Relaxed point defects in ZnSiP2 (I-42d)

Each is one defect in a periodic cell, named by the atoms that it adds and removes. Nearby atoms may have rearranged, and its site needn't be the most stable one. Unless it was free, the lattice is the bulk crystal's, which may come from another functional.

One interstitial H atom (HP24Si12Zn12, charge +1), loosely relaxed in r2SCAN:
49
Lattice="2.6886 -8.0659 -5.2333 2.6886 8.0659 -5.2333 8.0659 -2.6886 5.2333" pbc="T T T"
Zn 5.394 -2.691 -7.816
Zn 5.311 2.721 -7.786
Si 8.136 -0.024 -7.743
P 4.032 -4.111 -6.506
P 6.718 -1.248 -6.506
P 4.025 1.247 -6.51
Si 5.449 -5.306 -5.247
Zn 2.697 -2.669 -5.195
Zn 8.079 -2.68 -5.201
Si 5.372 0.007 -5.199
Si 10.743 0.013 -5.18
Zn 2.678 2.686 -5.207
Zn 8.043 2.709 -5.189
Si 5.342 5.373 -5.193
H 3.822 -7.559 -4.648
P 11.943 -4.09 -3.852
P 6.647 -3.999 -3.874
P 4.125 -1.333 -3.886
P 9.5 -1.34 -3.892
P 6.625 1.349 -3.896
P 4.109 4.021 -3.895
P 4.278 -6.581 -3.767
Zn 8.076 -5.368 -2.58
Si 5.371 -2.671 -2.576
Si 10.73 -2.683 -2.575
Zn 2.681 0.017 -2.593
Zn 8.055 0.002 -2.591
Si 5.376 2.687 -2.594
Si 10.731 2.669 -2.609
Zn 8.029 5.371 -2.61
P 9.357 -9.271 -1.314
P 4.016 -3.927 -1.275
P 9.403 -3.938 -1.266
P 1.333 -1.448 -1.311
P 6.721 -1.427 -1.274
P 4.04 1.432 -1.28
P 9.397 1.43 -1.28
P 6.714 3.936 -1.276
P 6.737 -6.784 -1.24
Zn 10.361 5.104 -0.267
Si 8.052 -2.687 0.029
Zn 5.378 -0.01 0.036
Si 8.024 2.65 0.028
P 9.32 -6.709 1.327
P 6.801 -4.028 1.339
P 3.921 -1.338 1.325
P 9.311 -1.344 1.334
P 6.793 1.324 1.352
Si 8.08 0.001 2.638

One interstitial H atom (HP24Si12Zn12, charge -1), loosely relaxed in r2SCAN:
49
Lattice="2.6886 -8.0659 -5.2333 2.6886 8.0659 -5.2333 8.0659 -2.6886 5.2333" pbc="T T T"
Zn 5.395 -2.661 -7.844
P 4.03 -4.111 -6.552
P 4.077 1.261 -6.56
P 6.779 -1.259 -6.521
Zn 8.159 -2.75 -5.285
Si 5.405 0.004 -5.259
Zn 2.738 2.707 -5.272
Zn 2.698 -8.039 -5.242
Si 5.376 -5.358 -5.247
P 9.516 -1.338 -3.951
P 4.149 -6.715 -3.931
P 6.622 -3.994 -3.947
P 12.053 -3.957 -3.881
P 4.12 -1.309 -3.947
P 6.617 1.371 -3.94
P 4.154 4.039 -3.918
Zn 8.068 0.013 -2.681
Si 5.395 -8.067 -2.619
Zn 2.706 -5.356 -2.645
Zn 8.024 -5.339 -2.616
Si 5.372 -2.655 -2.642
Si 10.771 -2.651 -2.629
Zn 2.668 0.045 -2.645
Si 5.428 2.73 -2.583
Zn 8.037 5.331 -2.571
P 9.483 1.393 -1.429
P 9.425 -9.32 -1.334
P 6.719 -6.801 -1.302
P 4.046 -3.923 -1.327
P 9.408 -3.908 -1.331
P 1.351 -1.419 -1.327
P 6.721 -1.4 -1.334
P 4.024 1.462 -1.33
P 6.841 3.818 -1.228
Si 8.084 -8.068 -0.031
Zn 5.383 -5.357 0.012
Zn 10.764 -5.352 -0.028
Si 2.686 -2.685 -0.016
Si 8.064 -2.655 -0.026
Zn 5.335 0.003 -0.009
Si 8.339 2.426 0.238
H 9.269 1.537 1.118
P 9.338 -6.705 1.265
P 6.832 -4.002 1.288
P 3.942 -1.36 1.309
P 9.308 -1.298 1.264
P 6.707 1.346 1.331
Si 8.088 -5.366 2.568
Si 8.042 0.046 2.575

One interstitial H atom (HP24Si12Zn12, atomic moments summing to 0.5 μB), loosely relaxed in r2SCAN:
49
Lattice="2.6886 -8.0659 -5.2333 2.6886 8.0659 -5.2333 8.0659 -2.6886 5.2333" pbc="T T T"
Zn 5.396 -2.687 -7.864
P 4.042 -4.116 -6.549
P 6.742 -1.256 -6.543
P 4.06 1.264 -6.549
Zn 8.107 -2.714 -5.252
Si 5.385 -5.371 -5.244
Zn 2.71 -2.671 -5.241
Si 5.392 0.002 -5.246
Zn 2.709 2.703 -5.238
P 4.149 -6.719 -3.926
P 6.632 -4.015 -3.938
P 12.019 -3.977 -3.923
P 4.139 -1.332 -3.932
P 9.525 -1.347 -3.941
P 6.641 1.355 -3.941
P 4.16 4.035 -3.93
Zn 8.06 -0.019 -2.658
Si 5.395 -8.069 -2.619
Zn 2.707 -5.368 -2.633
Zn 8.053 -5.358 -2.62
Si 5.388 -2.677 -2.626
Si 10.759 -2.668 -2.604
Zn 2.694 0.02 -2.636
Si 5.404 2.691 -2.612
Zn 8.076 5.358 -2.607
P 9.437 1.421 -1.378
P 9.417 -9.325 -1.307
P 6.734 -6.808 -1.311
P 4.05 -3.937 -1.321
P 9.413 -3.934 -1.314
P 1.368 -1.429 -1.319
P 6.729 -1.421 -1.315
P 4.037 1.444 -1.317
P 6.766 3.906 -1.298
Si 8.08 -8.061 -0.013
Zn 5.396 -5.363 0.002
Si 2.708 -2.687 -0.015
Si 8.072 -2.676 -0.014
Zn 0.037 0.015 -0.009
Zn 5.365 0 -0.004
Si 8.15 2.619 0.055
H 9.301 1.737 1.018
P 9.341 -6.712 1.286
P 6.84 -4.027 1.3
P 3.951 -1.353 1.313
P 9.318 -1.323 1.292
P 6.787 1.335 1.321
Si 8.099 -5.372 2.591
Si 8.061 0.002 2.618
